Relaxed structures from a DFT study of CH3NCH2 adsorbed on Ni(111)

They can include metastable forms and reference structures, such as a clean host or a free molecule. Learned potentials proposed many of the starting structures, and made any amorphous part.

A slab (C2H5NNi64, net moment 38.9 μB), relaxed in rev-vdW-DF2 with the first 32 atoms held:
72
Lattice="9.8909 0 0 -4.9455 8.5658 0 0 0 22.5" pbc="T T F"
Ni 0 0 6
Ni 2.473 0 6
Ni 4.946 0 6
Ni 7.418 0 6
Ni -1.236 2.141 6
Ni 1.236 2.141 6
Ni 3.709 2.141 6
Ni 6.182 2.141 6
Ni -2.473 4.283 6
Ni 0 4.283 6
Ni 2.473 4.283 6
Ni 4.946 4.283 6
Ni -3.709 6.424 6
Ni -1.236 6.424 6
Ni 1.236 6.424 6
Ni 3.709 6.424 6
Ni 0 1.428 8.019
Ni 2.473 1.428 8.019
Ni 4.946 1.428 8.019
Ni 7.418 1.428 8.019
Ni -1.236 3.569 8.019
Ni 1.236 3.569 8.019
Ni 3.709 3.569 8.019
Ni 6.182 3.569 8.019
Ni -2.473 5.71 8.019
Ni 0 5.71 8.019
Ni 2.473 5.71 8.019
Ni 4.946 5.71 8.019
Ni -3.709 7.852 8.019
Ni -1.236 7.852 8.019
Ni 1.236 7.852 8.019
Ni 3.709 7.852 8.019
Ni 1.241 0.716 10.026
Ni 3.708 0.715 10.024
Ni 6.187 0.716 10.031
Ni 8.666 0.716 10.025
Ni 0.013 2.859 10.044
Ni 2.471 2.858 10.043
Ni 4.946 2.857 10.03
Ni 7.427 2.857 10.03
Ni 1.241 4.991 10.036
Ni 6.186 4.992 10.034
Ni -2.47 7.131 10.025
Ni -0.001 7.138 10.02
Ni 2.482 7.138 10.02
Ni 4.951 7.132 10.026
Ni -1.213 4.983 10.063
Ni 3.695 4.981 10.062
Ni 4.948 0.016 12.024
Ni 7.429 0.015 12.024
Ni 3.732 2.137 12.014
Ni 6.188 2.149 12.031
Ni 8.644 2.139 12.012
Ni -2.464 4.287 12.033
Ni 4.946 4.285 12.033
Ni -3.705 6.42 12.03
Ni -1.24 6.439 12.023
Ni 3.72 6.437 12.023
Ni 1.24 6.497 11.99
Ni -2.466 8.554 12.019
Ni 4.949 8.555 12.019
Ni 1.245 2.078 12.095
Ni 0.02 4.318 12.146
Ni 2.462 4.314 12.146
N 1.243 4.126 13.617
C 1.246 2.715 13.922
H 0.332 2.38 14.445
H 2.153 2.389 14.461
H 1.262 6.071 14.456
C 1.251 5.02 14.783
H 0.35 4.843 15.396
H 2.147 4.825 15.398

A slab (C2H5NNi64, net moment 39.2 μB), relaxed in rev-vdW-DF2 with the first 32 atoms held:
72
Lattice="9.8909 0 0 -4.9455 8.5658 0 0 0 22.5" pbc="T T F"
Ni 0 0 6
Ni 2.473 0 6
Ni 4.946 0 6
Ni 7.418 0 6
Ni -1.236 2.141 6
Ni 1.236 2.141 6
Ni 3.709 2.141 6
Ni 6.182 2.141 6
Ni -2.473 4.283 6
Ni 0 4.283 6
Ni 2.473 4.283 6
Ni 4.946 4.283 6
Ni -3.709 6.424 6
Ni -1.236 6.424 6
Ni 1.236 6.424 6
Ni 3.709 6.424 6
Ni 0 1.428 8.019
Ni 2.473 1.428 8.019
Ni 4.946 1.428 8.019
Ni 7.418 1.428 8.019
Ni -1.236 3.569 8.019
Ni 1.236 3.569 8.019
Ni 3.709 3.569 8.019
Ni 6.182 3.569 8.019
Ni -2.473 5.71 8.019
Ni 0 5.71 8.019
Ni 2.473 5.71 8.019
Ni 4.946 5.71 8.019
Ni -3.709 7.852 8.019
Ni -1.236 7.852 8.019
Ni 1.236 7.852 8.019
Ni 3.709 7.852 8.019
Ni 1.24 0.722 10.038
Ni 6.186 0.71 10.028
Ni 8.659 0.711 10.028
Ni 2.481 2.845 10.048
Ni 4.945 2.847 10.033
Ni 0.005 2.853 10.027
Ni 7.421 2.858 10.021
Ni -1.222 4.997 10.026
Ni 3.695 4.983 10.045
Ni 6.185 4.997 10.015
Ni -2.465 7.146 10.022
Ni 0.007 7.136 10.029
Ni 2.476 7.132 10.026
Ni 4.95 7.132 10.024
Ni 3.719 0.733 10.064
Ni 1.259 4.981 10.06
Ni 6.212 2.13 12.018
Ni 8.622 2.132 12.017
Ni -2.462 4.287 12.019
Ni -0.031 4.299 12.026
Ni 5.006 4.309 11.983
Ni -3.698 6.429 12.022
Ni -1.233 6.426 12.026
Ni 1.241 6.431 12.024
Ni 3.715 6.431 12.016
Ni -2.465 8.544 12.016
Ni 4.934 8.541 12.021
Ni 0.016 8.553 12.033
Ni 2.476 8.553 12.032
Ni 1.164 2.117 12.056
Ni 3.768 2.119 12.142
Ni 2.478 4.271 12.159
N 3.171 3.174 13.641
C 1.783 3.116 13.731
H 1.346 2.046 13.788
H 4.915 4.08 14.419
H 1.297 3.739 14.498
C 3.916 3.765 14.759
H 3.383 4.638 15.171
H 4.039 3.003 15.547
